Relaxed structures from a DFT study of one Ir atom on free-standing monolayer 1H-MoSe2 with one Mo vacancy

They can include metastable forms and reference structures, such as a clean host or a free molecule. Learned potentials proposed many of the starting structures, and made any amorphous part.

A slab (IrMo26Se54, net moment 3 μB), relaxed in r2SCAN+rVV10:
81
Lattice="14.8664 8.5831 0 -14.8664 8.5831 0 0 0 17" pbc="T T F"
Se 1.879 16.031 6.588
Se 3.236 1.91 6.846
Se -9.856 7.602 6.806
Se 1.659 10.471 6.848
Se -0.03 13.329 6.816
Se 3.376 13.27 6.788
Se -4.945 4.761 6.9
Se -1.671 4.803 6.921
Se 1.622 4.782 6.915
Se 4.942 4.768 6.865
Se 8.261 4.779 6.88
Se -6.6 7.624 6.864
Se -3.316 7.641 6.885
Se -0.011 7.637 6.882
Se 3.308 7.625 6.871
Se 6.628 7.622 6.88
Se 9.957 7.646 6.911
Se -8.279 10.496 6.856
Se -4.97 10.496 6.869
Se -1.671 10.487 6.865
Se 4.988 10.462 6.858
Se 8.292 10.483 6.896
Se 6.648 13.325 6.851
Se -3.324 13.358 6.873
Se -3.274 1.918 6.971
Se -0.046 1.944 6.986
Se -1.515 16.232 7.042
Mo -11.566 8.53 8.39
Mo 1.701 14.233 8.377
Mo 4.92 2.851 8.508
Mo -6.607 5.723 8.533
Mo 3.308 5.728 8.536
Mo 6.599 5.712 8.532
Mo -8.261 8.578 8.506
Mo -4.972 8.595 8.532
Mo -1.661 8.599 8.538
Mo 1.654 8.586 8.527
Mo 4.967 8.574 8.529
Mo -6.625 11.446 8.524
Mo -3.319 11.448 8.531
Mo 0.007 11.434 8.499
Mo 3.328 11.413 8.503
Mo 6.617 11.432 8.53
Mo 4.974 14.28 8.472
Mo -4.959 2.873 8.581
Mo 1.594 2.879 8.582
Mo -1.65 2.967 8.644
Mo 9.912 5.726 8.553
Mo -3.324 5.756 8.565
Mo -0.022 5.764 8.57
Mo 8.27 8.576 8.553
Mo 11.566 8.567 8.617
Mo -1.667 14.232 8.551
Ir -0.328 0.378 8.824
Se 1.521 16.239 9.922
Se -9.955 7.614 10.114
Se -11.588 10.404 10.139
Se 0.06 13.353 10.135
Se 3.304 13.355 10.121
Se 4.944 4.743 10.185
Se -4.979 4.793 10.22
Se 1.664 4.816 10.209
Se 8.244 4.759 10.192
Se -6.632 7.637 10.185
Se 3.31 7.638 10.188
Se 6.603 7.615 10.195
Se 9.888 7.617 10.236
Se -3.325 7.675 10.205
Se 0.001 7.676 10.207
Se -8.291 10.483 10.168
Se -4.978 10.498 10.187
Se -1.646 10.512 10.18
Se 1.662 10.497 10.169
Se 4.96 10.484 10.184
Se 8.244 10.486 10.212
Se -3.321 13.326 10.219
Se 6.594 13.351 10.173
Se -3.328 1.933 10.261
Se -1.685 4.885 10.265
Se -1.703 16.148 10.289
Se -0.016 2.153 10.412

A slab (IrMo26Se54, net moment 3 μB), relaxed in r2SCAN+rVV10:
81
Lattice="14.8664 8.5831 0 -14.8664 8.5831 0 0 0 17" pbc="T T F"
Se 3.296 1.905 6.846
Se -0.004 2.055 6.789
Se -4.967 4.768 6.839
Se -1.665 4.817 6.84
Se 1.661 4.81 6.843
Se 4.961 4.769 6.838
Se -9.93 7.619 6.829
Se -6.626 7.628 6.843
Se -3.325 7.638 6.841
Se -0.003 7.647 6.839
Se 3.317 7.635 6.84
Se 6.618 7.625 6.843
Se 9.914 7.612 6.815
Se -8.271 10.486 6.845
Se -4.97 10.489 6.838
Se -1.674 10.476 6.845
Se 1.667 10.475 6.846
Se 4.968 10.483 6.837
Se 8.266 10.482 6.845
Se -6.602 13.348 6.85
Se -3.304 13.348 6.821
Se -0.004 13.28 6.823
Se 3.309 13.333 6.816
Se 6.598 13.348 6.85
Se -3.293 1.911 6.852
Se 1.563 16.204 6.934
Se -1.529 16.252 6.966
Ir 0.072 0.307 8.5
Mo -4.955 2.865 8.5
Mo -1.65 2.923 8.5
Mo 1.65 2.907 8.5
Mo 4.946 2.866 8.5
Mo -6.614 5.722 8.5
Mo -3.324 5.735 8.5
Mo 3.32 5.734 8.5
Mo 6.608 5.719 8.5
Mo -0.005 5.753 8.5
Mo -11.545 8.574 8.5
Mo -8.284 8.573 8.5
Mo -4.976 8.588 8.5
Mo -1.667 8.578 8.5
Mo 1.661 8.576 8.5
Mo 4.968 8.583 8.5
Mo 8.276 8.567 8.5
Mo 11.501 8.57 8.5
Mo -6.615 11.435 8.5
Mo -3.329 11.448 8.5
Mo -0.005 11.408 8.5
Mo 3.327 11.442 8.5
Mo 6.61 11.433 8.5
Mo -1.628 14.185 8.5
Mo 1.637 14.164 8.5
Mo -4.939 14.309 8.5
Mo 4.932 14.305 8.5
Se -1.528 16.252 10.035
Se -3.293 1.911 10.149
Se 6.598 13.348 10.15
Se 1.564 16.203 10.066
Se 3.296 1.904 10.154
Se -0.003 2.055 10.211
Se -4.967 4.768 10.161
Se -1.665 4.817 10.16
Se 1.661 4.81 10.156
Se 4.961 4.768 10.162
Se -9.93 7.619 10.171
Se -6.626 7.628 10.157
Se -3.325 7.638 10.159
Se -0.003 7.648 10.161
Se 3.317 7.635 10.16
Se 6.618 7.625 10.157
Se 9.914 7.612 10.186
Se -8.272 10.486 10.155
Se -4.97 10.489 10.162
Se -1.674 10.476 10.154
Se 1.667 10.475 10.153
Se 4.967 10.483 10.163
Se 8.266 10.483 10.155
Se -6.602 13.348 10.15
Se -3.304 13.347 10.179
Se -0.003 13.28 10.177
Se 3.309 13.334 10.184

A slab (IrMo26Se54, net moment 1 μB), relaxed in r2SCAN+rVV10:
81
Lattice="14.8664 8.5831 0 -14.8664 8.5831 0 0 0 17" pbc="T T F"
Se -3.286 1.899 6.44
Se 3.275 1.899 6.44
Se -8.265 4.774 6.405
Se -4.954 4.768 6.403
Se -1.652 4.78 6.419
Se 1.641 4.78 6.419
Se 4.943 4.768 6.403
Se 8.254 4.774 6.405
Se -9.914 7.627 6.419
Se -6.61 7.629 6.39
Se -3.306 7.64 6.39
Se -0.005 7.634 6.405
Se 3.295 7.64 6.39
Se 6.599 7.629 6.39
Se 9.903 7.627 6.419
Se -8.273 10.493 6.403
Se -4.967 10.496 6.39
Se -1.656 10.505 6.403
Se 1.645 10.505 6.403
Se 4.956 10.496 6.39
Se 8.262 10.493 6.403
Se -3.317 13.358 6.419
Se -0.005 13.384 6.44
Se 3.307 13.358 6.419
Se -0.006 1.847 6.624
Se -13.277 7.668 6.625
Se 13.266 7.668 6.625
Mo -4.961 8.588 8.048
Mo 4.95 8.588 8.048
Mo -4.963 2.868 8.073
Mo -1.692 2.921 8.109
Mo 1.681 2.921 8.109
Mo 4.952 2.867 8.073
Mo -9.904 5.72 8.079
Mo -6.607 5.727 8.055
Mo -3.314 5.749 8.062
Mo -0.005 5.741 8.079
Mo 3.304 5.749 8.062
Mo 6.596 5.727 8.055
Mo 9.894 5.721 8.079
Mo -11.504 8.591 8.11
Mo -8.243 8.582 8.062
Mo -1.66 8.594 8.055
Mo 1.649 8.594 8.055
Mo 8.233 8.582 8.062
Mo 11.493 8.591 8.109
Mo -6.616 11.445 8.055
Mo -3.325 11.434 8.062
Mo -0.005 11.447 8.073
Mo 3.314 11.434 8.062
Mo 6.605 11.445 8.055
Mo -1.687 14.253 8.11
Mo 1.676 14.253 8.11
Se -8.245 4.762 9.72
Se -4.965 4.784 9.719
Se 4.954 4.784 9.719
Se 8.234 4.763 9.72
Se -6.594 7.63 9.715
Se 6.583 7.63 9.715
Se -3.314 7.653 9.715
Se -0.005 7.657 9.72
Se 3.303 7.653 9.715
Se -8.254 10.494 9.719
Se -4.974 10.482 9.715
Se -1.664 10.487 9.719
Se 1.654 10.487 9.719
Se 4.963 10.482 9.715
Se 8.243 10.494 9.719
Se -3.334 1.927 9.754
Se 3.323 1.927 9.754
Se -1.681 4.841 9.753
Se 1.67 4.841 9.753
Se -9.846 7.622 9.753
Se 9.836 7.622 9.753
Se -3.355 13.303 9.753
Se -0.005 13.328 9.754
Se 3.345 13.303 9.753
Se -0.005 2.179 9.914
Se -12.989 7.501 9.915
Se 12.979 7.502 9.914
Ir -0.005 0.005 10.61

A slab (IrMo26Se54, net moment 3 μB), relaxed in r2SCAN+rVV10:
81
Lattice="14.8664 8.5831 0 -14.8664 8.5831 0 0 0 17" pbc="T T F"
Se -0.002 2.053 6.791
Se -4.966 4.768 6.838
Se -1.666 4.809 6.843
Se 1.66 4.817 6.839
Se 4.962 4.768 6.839
Se -9.92 7.612 6.815
Se -6.624 7.625 6.843
Se -3.322 7.634 6.84
Se -0.002 7.647 6.839
Se 3.32 7.637 6.841
Se 6.621 7.628 6.843
Se 9.925 7.618 6.829
Se -8.271 10.482 6.845
Se -4.973 10.482 6.837
Se -1.672 10.475 6.846
Se 1.669 10.476 6.846
Se 4.965 10.489 6.838
Se 8.266 10.486 6.844
Se 11.565 10.487 6.845
Se -6.604 13.347 6.85
Se -3.315 13.332 6.816
Se -0.002 13.28 6.823
Se 3.298 13.347 6.822
Se 6.596 13.347 6.85
Se 3.287 1.911 6.852
Se -1.571 16.201 6.932
Se 1.523 16.253 6.966
Ir -0.083 0.303 8.5
Mo -4.952 2.865 8.5
Mo -1.656 2.906 8.5
Mo 1.645 2.925 8.5
Mo 4.95 2.864 8.5
Mo -6.614 5.719 8.5
Mo -3.325 5.733 8.5
Mo 3.318 5.735 8.5
Mo 6.609 5.722 8.5
Mo 0 5.753 8.5
Mo -11.506 8.569 8.501
Mo -8.281 8.567 8.5
Mo -4.973 8.582 8.5
Mo -1.666 8.576 8.5
Mo 1.662 8.577 8.5
Mo 4.971 8.588 8.5
Mo 8.279 8.573 8.5
Mo 11.541 8.573 8.5
Mo -6.615 11.432 8.5
Mo -3.333 11.441 8.5
Mo 0 11.408 8.5
Mo 3.323 11.447 8.5
Mo 6.61 11.435 8.5
Mo -1.643 14.162 8.5
Mo 1.623 14.186 8.5
Mo -4.938 14.304 8.5
Mo 4.933 14.309 8.5
Se 1.522 16.253 10.035
Se 3.287 1.911 10.149
Se -6.603 13.347 10.15
Se -1.571 16.201 10.068
Se -0.002 2.053 10.209
Se -4.966 4.768 10.161
Se -1.666 4.809 10.157
Se 1.66 4.817 10.161
Se 4.962 4.768 10.161
Se -9.92 7.611 10.186
Se -6.623 7.624 10.157
Se -3.322 7.634 10.16
Se -0.002 7.647 10.161
Se 3.32 7.637 10.159
Se 6.621 7.628 10.157
Se 9.925 7.618 10.17
Se -8.271 10.482 10.155
Se -4.973 10.482 10.162
Se -1.672 10.475 10.153
Se 1.669 10.476 10.155
Se 4.965 10.489 10.162
Se 8.266 10.486 10.155
Se 11.565 10.487 10.154
Se -3.315 13.332 10.184
Se -0.003 13.28 10.177
Se 3.299 13.347 10.179
Se 6.596 13.347 10.15

A slab (Mo26Se54, net moment 2 μB), relaxed in r2SCAN+rVV10:
80
Lattice="14.8664 8.5831 0 -14.8664 8.5831 0 0 0 17" pbc="T T F"
Se -3.307 1.911 6.84
Se -4.957 4.773 6.842
Se -1.661 4.807 6.828
Se 1.639 4.8 6.83
Se 4.944 4.755 6.841
Se 8.255 4.767 6.845
Se -9.892 7.605 6.83
Se -6.608 7.633 6.843
Se -3.312 7.646 6.838
Se -0.005 7.646 6.841
Se 3.305 7.63 6.843
Se 6.61 7.62 6.841
Se 9.92 7.626 6.836
Se -8.277 10.49 6.841
Se -4.964 10.5 6.841
Se -1.66 10.498 6.842
Se 1.654 10.489 6.842
Se 4.964 10.478 6.838
Se 8.26 10.482 6.842
Se 0 13.349 6.839
Se 3.331 13.327 6.828
Se 6.618 13.341 6.841
Se -3.304 13.363 6.836
Se -0.029 1.909 6.91
Se 3.25 1.878 6.861
Se 13.291 7.675 6.907
Se 1.637 16.189 6.909
Mo 4.932 2.849 8.5
Mo -4.96 2.863 8.5
Mo -1.694 2.923 8.5
Mo 1.604 2.919 8.5
Mo -6.606 5.722 8.5
Mo -3.312 5.745 8.5
Mo -0.007 5.743 8.5
Mo 3.3 5.722 8.5
Mo 6.598 5.714 8.5
Mo 9.914 5.725 8.5
Mo -11.538 8.515 8.5
Mo -8.262 8.582 8.5
Mo -4.96 8.594 8.5
Mo -1.66 8.594 8.5
Mo 1.652 8.587 8.5
Mo 4.961 8.576 8.5
Mo 8.261 8.574 8.5
Mo 11.55 8.595 8.5
Mo -6.621 11.442 8.5
Mo -0.002 11.442 8.5
Mo 3.318 11.428 8.5
Mo 6.611 11.434 8.5
Mo -3.311 11.453 8.5
Mo 1.683 14.24 8.5
Mo -1.649 14.29 8.5
Mo 4.968 14.291 8.5
Se -0.028 1.909 10.09
Se 3.25 1.878 10.138
Se 13.292 7.675 10.094
Se 1.637 16.189 10.091
Se -3.307 1.911 10.161
Se -4.957 4.774 10.158
Se -1.661 4.807 10.172
Se 1.639 4.8 10.17
Se 4.944 4.755 10.158
Se 8.255 4.767 10.155
Se -9.892 7.605 10.169
Se -6.608 7.633 10.157
Se -3.312 7.646 10.162
Se -0.005 7.646 10.159
Se 3.305 7.63 10.157
Se 6.61 7.62 10.159
Se 9.919 7.626 10.164
Se -8.278 10.49 10.159
Se -4.964 10.5 10.159
Se -1.66 10.498 10.158
Se 1.654 10.489 10.158
Se 4.964 10.478 10.161
Se 8.26 10.483 10.159
Se 0 13.349 10.16
Se 3.331 13.327 10.171
Se 6.618 13.341 10.159
Se -3.304 13.363 10.164
